Relaxed surfaces of AgVWO6 (P-1)

Miller indices refer to the conventional cell with roughly a = 5.1 Å, b = 7.3 Å, c = 7.2 Å, alpha = 90.0°, beta = 109.5°, gamma = 68.7°. A slab's termination, or an adsorbate's site, needn't be the most stable one. Unless it was free, the lattice is the bulk crystal's, which may come from another functional.

A (101) slab (8 Ag, 48 O, 8 V and 8 W atoms), relaxed in r2SCAN:
72
Lattice="7.2918 0 0 1.8335 10.112 0 0 0 27.5285" pbc="T T F"
O 5.472 3.044 7.107
O 1.826 3.271 7.372
O 1.883 8.636 8.385
O 5.436 8.781 8.39
O 5.495 0.607 8.848
W 5.453 2.83 8.789
O 1.805 0.658 8.851
V 1.841 2.794 8.867
O 3.657 2.215 9.046
Ag 5.387 6.68 8.983
O 7.284 2.217 9.057
Ag 1.922 6.452 9.089
W 0.018 0.068 9.187
V 3.637 0.096 9.186
O 5.45 4.492 9.397
O 1.832 4.257 9.79
O 7.305 6.961 10.516
O 3.648 6.996 10.658
O 5.491 9.86 10.778
O 1.838 9.792 10.872
O 5.473 2.409 11.132
O 1.83 2.122 11.296
O 3.65 4.33 11.881
O 7.298 4.318 11.896
W 1.84 3.718 12.002
V 5.461 3.772 12.086
V 3.66 6.445 12.184
W 7.285 6.5 12.197
Ag 5.408 0.263 12.326
O 1.823 5.913 12.31
O 5.477 5.88 12.298
Ag 3.731 10.07 12.367
O 7.269 8.044 13.019
O 3.667 7.827 13.148
O 5.465 3.217 13.619
O 1.834 3.311 13.703
O 7.282 0.267 13.826
O 3.651 0.361 13.91
O 7.282 5.863 14.38
O 3.68 5.646 14.509
Ag 3.707 3.315 15.203
Ag 7.218 3.62 15.161
O 1.834 7.777 15.218
O 5.472 7.81 15.231
W 3.664 7.19 15.331
V 7.289 7.245 15.345
V 5.488 9.918 15.442
W 1.817 9.972 15.526
O 3.651 9.372 15.633
O 7.299 9.36 15.647
O 7.286 1.456 16.233
O 3.643 1.169 16.396
O 1.819 3.898 16.656
O 5.458 3.83 16.75
O 7.301 6.693 16.87
O 3.644 6.728 17.012
O 1.825 9.433 17.738
O 5.499 9.198 18.131
W 1.806 3.51 18.341
V 5.479 3.482 18.343
Ag 1.735 7.238 18.439
O 1.831 1.361 18.472
O 5.459 1.363 18.483
Ag 5.562 7.01 18.546
W 3.662 0.748 18.74
V 7.275 0.784 18.662
O 7.311 2.92 18.678
O 3.621 2.971 18.68
O 5.513 4.909 19.138
O 1.775 5.054 19.143
O 7.29 0.307 20.157
O 3.644 0.534 20.421

A (110) slab (6 Ag, 36 O, 6 V and 6 W atoms), relaxed in r2SCAN:
54
Lattice="7.2585 0 0 1.8368 7.0228 0 0 0 30.5486" pbc="T T F"
O 5.359 3.42 7.096
V 5.327 3.605 8.665
O 5.324 5.306 9.184
O 4.047 2.786 9.401
O 6.646 2.68 9.606
O 2.055 0.543 9.685
Ag 1.757 2.828 9.718
O 5.076 0.217 9.859
W 5.047 6.587 10.506
W 5.601 1.662 10.819
O 3.844 1.067 11.713
O 4.034 5.737 11.688
O 6.864 0.983 11.794
O 6.588 5.401 11.871
Ag 1.662 5.541 11.914
O 5.066 3.094 12.015
O 2.138 3.214 11.992
V 3.284 2.476 12.892
V 5.685 4.577 13.034
O 2.448 1.548 14.023
O 6.791 3.843 13.972
O 3.864 3.928 13.955
Ag 7.37 1.534 14.178
O 2.185 6.129 14.201
O 5.028 1.308 14.281
O 5.169 5.971 14.277
W 3.303 5.252 15.21
W 3.946 0.428 15.338
O 2.221 4.372 16.267
O 6.9 6.573 16.348
O 3.917 6.731 16.272
Ag 7.138 4.145 16.37
O 4.801 4.131 16.525
O 3.385 1.752 16.594
O 7.716 1.837 16.577
V 1.564 1.103 17.515
V 3.965 3.203 17.656
O 2.182 2.586 18.534
Ag 5.586 0.139 18.634
O 5.111 2.465 18.556
O 0.661 0.279 18.677
O 3.404 4.613 18.836
O 7.643 4.697 18.754
O 5.051 6.966 18.86
W 1.647 4.018 19.729
W 4.039 6.116 20.043
O 2.173 5.463 20.689
Ag 5.492 2.852 20.83
O 7.862 3 20.942
O 5.194 5.137 20.864
O 3.202 2.894 21.147
O 1.925 0.374 21.365
V 1.921 2.075 21.884
O 1.889 2.26 23.453

A (11-1) slab (6 Ag, 36 O, 6 V and 6 W atoms), relaxed in r2SCAN:
54
Lattice="7.2112 0 0 0.0707 7.2587 0 0 0 27.381" pbc="T T F"
O 6.875 4.709 6.353
O 2.371 4.27 7.364
V 0.651 4.869 7.581
O 1.879 1.49 8.148
O 0.614 6.506 8.3
Ag 4.861 0.513 8.625
O 4.252 2.778 8.678
W 2.536 3.068 8.777
O 0.362 3.728 8.801
O 3.195 6.837 9.626
W 1.014 0.405 9.696
O 6.635 1.115 9.873
O 2.624 4.267 10.311
Ag 5.966 3.381 10.366
O 1.933 1.994 10.48
O 5.009 5.432 10.897
V 3.435 5.828 10.985
O 1.173 6.6 11.105
O 4.357 2.504 11.825
V 1.963 3.194 11.973
O 0.403 3.634 12.081
O 3.592 7.057 12.471
Ag 6.747 5.809 12.624
O 2.801 4.754 12.673
O 6.015 0.811 13.144
W 4.369 1.379 13.167
O 2.212 2.093 13.231
O 5.07 5.165 14.15
W 2.913 5.88 14.214
O 1.267 6.448 14.237
O 4.48 2.505 14.708
Ag 0.535 1.45 14.756
O 3.69 0.201 14.91
O 6.878 3.625 15.3
V 5.319 4.065 15.408
O 2.925 4.755 15.556
O 6.109 0.659 16.276
V 3.847 1.431 16.396
O 2.273 1.827 16.484
O 5.349 5.265 16.901
Ag 1.316 3.878 17.015
O 4.658 2.991 17.07
O 0.647 6.144 17.508
W 6.268 6.854 17.685
O 4.087 0.422 17.755
O 6.92 3.531 18.58
W 4.746 4.191 18.604
O 3.03 4.481 18.703
Ag 2.421 6.746 18.756
O 6.668 0.752 19.081
O 5.403 5.769 19.233
V 6.631 2.389 19.8
O 4.911 2.989 20.017
O 0.407 2.549 21.028

A (10-2) slab (8 Ag, 48 O, 8 V and 8 W atoms), relaxed in r2SCAN:
72
Lattice="7.2918 0 0 -3.638 9.5039 0 0 0 27.2762" pbc="T T F"
O 0.008 4.078 7.419
O 1.844 6.05 7.642
O -1.844 6.052 7.643
O 3.647 4.063 7.667
V -0.003 6.149 8.16
W 3.642 6.176 8.211
O 0.017 1.474 8.281
O 3.638 1.472 8.312
O 3.644 7.962 8.292
O 0.004 7.793 8.42
Ag -1.769 9.298 8.471
Ag 1.784 9.291 8.673
V 3.637 2.977 8.926
W 0.017 3.105 8.871
O 1.827 3.22 9.484
O 5.473 3.192 9.471
O -0.002 5.398 9.643
O 3.638 5.698 9.872
O 1.831 0.644 10.727
O 5.476 0.727 10.926
O 0 2.827 11.024
O 3.652 2.807 11.012
W 5.461 2.913 11.625
V 1.836 2.967 11.572
O -1.787 7.637 11.737
O 1.815 7.739 11.731
Ag 0.068 6.11 11.848
Ag 3.593 6.128 12.142
O 1.831 4.482 12.152
O 5.466 4.567 12.163
W -1.794 9.298 12.258
V 1.821 9.259 12.301
O 1.824 1.977 12.94
O 0.011 9.417 12.862
O 3.663 9.379 12.85
O 5.468 2.043 13.148
O 0.02 6.799 14.128
O 3.664 6.865 14.337
O 1.838 8.929 14.414
O -1.813 8.967 14.426
W 3.644 9.048 15.018
V 0.028 9.087 14.975
Ag 1.895 2.714 15.134
O 0.021 4.275 15.113
O 3.656 4.36 15.124
Ag 5.419 2.732 15.428
O 3.673 1.103 15.546
O -0.017 1.205 15.539
W 0.026 5.929 15.651
V 3.651 5.875 15.704
O -1.805 6.016 16.252
O 1.836 6.035 16.264
O 0.012 8.115 16.35
O 3.657 8.198 16.55
O 1.849 3.144 17.404
O 5.49 3.444 17.633
O 3.66 5.622 17.792
O 0.014 5.65 17.805
V 1.85 5.865 18.35
W -1.822 5.737 18.405
Ag 0.065 9.055 18.603
Ag 3.618 9.048 18.805
O 5.483 1.049 18.856
O 1.843 0.88 18.984
O -1.822 7.368 18.996
O 1.849 7.37 18.964
W 1.845 2.666 19.065
V 5.491 2.693 19.116
O 0.039 2.79 19.633
O 3.644 2.793 19.634
O 1.841 4.779 19.61
O -1.812 4.764 19.857
